Relaxed structures: BaRhO6I

In BaRhO6I, every I atom was replaced by Cl or Br. Each began in the structure of BaRhO6I, and the atoms and the lattice relaxed within its symmetry.

BaRhO6I (P312), relaxed in PBEsol (GPAW) (doubtful: two programs disagree under PBEsol):
{"group": "P312", "cell": {"a": 5.296, "c": 5.76}, "sites": [["Ba", "1a", 0, 0, 0], ["I", "1f", "2/3", "1/3", 0.5], ["O", "6l", 0.3723, 0.0012, 0.6901], ["Rh", "1d", "1/3", "2/3", 0.5]]}

BaRhO6I (P312), relaxed in LAK (VASP):
{"group": "P312", "cell": {"a": 5.293, "c": 5.786}, "sites": [["Ba", "1a", 0, 0, 0], ["I", "1f", "2/3", "1/3", 0.5], ["O", "6l", 0.3856, 0.0232, 0.6867], ["Rh", "1d", "1/3", "2/3", 0.5]]}

BaRhO6I (P312), relaxed in vdW-DF (SIESTA):
{"group": "P312", "cell": {"a": 5.481, "c": 5.839}, "sites": [["Ba", "1a", 0, 0, 0], ["I", "1f", "2/3", "1/3", 0.5], ["O", "6l", 0.009, 0.379, 0.6947], ["Rh", "1d", "1/3", "2/3", 0.5]]}

BaRhO6Cl (P312), unstable to distortion according to a learned potential, relaxed in PBEsol (GPAW) (doubtful: two programs disagree under PBEsol):
{"group": "P312", "cell": {"a": 4.989, "c": 5.727}, "sites": [["Ba", "1a", 0, 0, 0], ["Cl", "1f", "2/3", "1/3", 0.5], ["O", "6l", 0.3855, 0.0273, 0.6779], ["Rh", "1d", "1/3", "2/3", 0.5]]}

BaRhO6Cl (P312), unstable to distortion according to a learned potential, relaxed in LAK (VASP):
{"group": "P312", "cell": {"a": 5.018, "c": 5.744}, "sites": [["Ba", "1a", 0, 0, 0], ["Cl", "1f", "2/3", "1/3", 0.5], ["O", "6l", 0.3931, 0.0422, 0.6747], ["Rh", "1d", "1/3", "2/3", 0.5]]}

BaRhO6Cl (P312), unstable to distortion according to a learned potential, relaxed in vdW-DF (SIESTA):
{"group": "P312", "cell": {"a": 5.245, "c": 5.85}, "sites": [["Ba", "1a", 0, 0, 0], ["Cl", "1f", "2/3", "1/3", 0.5], ["O", "6l", 0.3771, 0.0012, 0.6876], ["Rh", "1d", "1/3", "2/3", 0.5]]}

BaRhO6Br (P312), unstable to distortion according to a learned potential, relaxed in PBEsol (GPAW) (doubtful: two programs disagree under PBEsol):
{"group": "P312", "cell": {"a": 5.158, "c": 5.748}, "sites": [["Ba", "1a", 0, 0, 0], ["Br", "1f", "2/3", "1/3", 0.5], ["O", "6l", 0.3753, 0.0058, 0.6856], ["Rh", "1d", "1/3", "2/3", 0.5]]}

BaRhO6Br (P312), unstable to distortion according to a learned potential, relaxed in LAK (VASP):
{"group": "P312", "cell": {"a": 5.159, "c": 5.8}, "sites": [["Ba", "1a", 0, 0, 0], ["Br", "1f", "2/3", "1/3", 0.5], ["O", "6l", 0.384, 0.0228, 0.6825], ["Rh", "1d", "1/3", "2/3", 0.5]]}

BaRhO6Br (P312), unstable to distortion according to a learned potential, relaxed in vdW-DF (SIESTA):
{"group": "P312", "cell": {"a": 5.357, "c": 5.835}, "sites": [["Ba", "1a", 0, 0, 0], ["Br", "1f", "2/3", "1/3", 0.5], ["O", "6l", 0.0058, 0.3792, 0.6912], ["Rh", "1d", "1/3", "2/3", 0.5]]}

BaRhO6Br (P312), held on the lattice of BaRhO6I, relaxed in r2SCAN (VASP) (doubtful: two programs disagree under PBEsol):
{"group": "P312", "cell": {"a": 5.235, "c": 5.793}, "sites": [["Ba", "1a", 0, 0, 0], ["Br", "1f", "2/3", "1/3", 0.5], ["O", "6l", 0.3807, 0.0122, 0.682], ["Rh", "1d", "1/3", "2/3", 0.5]]}

BaRhO6Br (P312), held on the lattice of BaRhO6I, relaxed in PBEsol (GPAW) (doubtful: two programs disagree under PBEsol):
{"group": "P312", "cell": {"a": 5.296, "c": 5.759}, "sites": [["Ba", "1a", 0, 0, 0], ["Br", "1f", "2/3", "1/3", 0.5], ["O", "6l", 0.3757, 0.0012, 0.6845], ["Rh", "1d", "1/3", "2/3", 0.5]]}

BaRhO6Br (P312), held on the lattice of BaRhO6I, relaxed in LAK (VASP):
{"group": "P312", "cell": {"a": 5.293, "c": 5.785}, "sites": [["Ba", "1a", 0, 0, 0], ["Br", "1f", "2/3", "1/3", 0.5], ["O", "6l", 0.3865, 0.0215, 0.6825], ["Rh", "1d", "1/3", "2/3", 0.5]]}

BaRhO6Br (P312), held on the lattice of BaRhO6I, relaxed in vdW-DF (SIESTA):
{"group": "P312", "cell": {"a": 5.483, "c": 5.838}, "sites": [["Ba", "1a", 0, 0, 0], ["Br", "1f", "2/3", "1/3", 0.5], ["O", "6l", 0.011, 0.3836, 0.6907], ["Rh", "1d", "1/3", "2/3", 0.5]]}
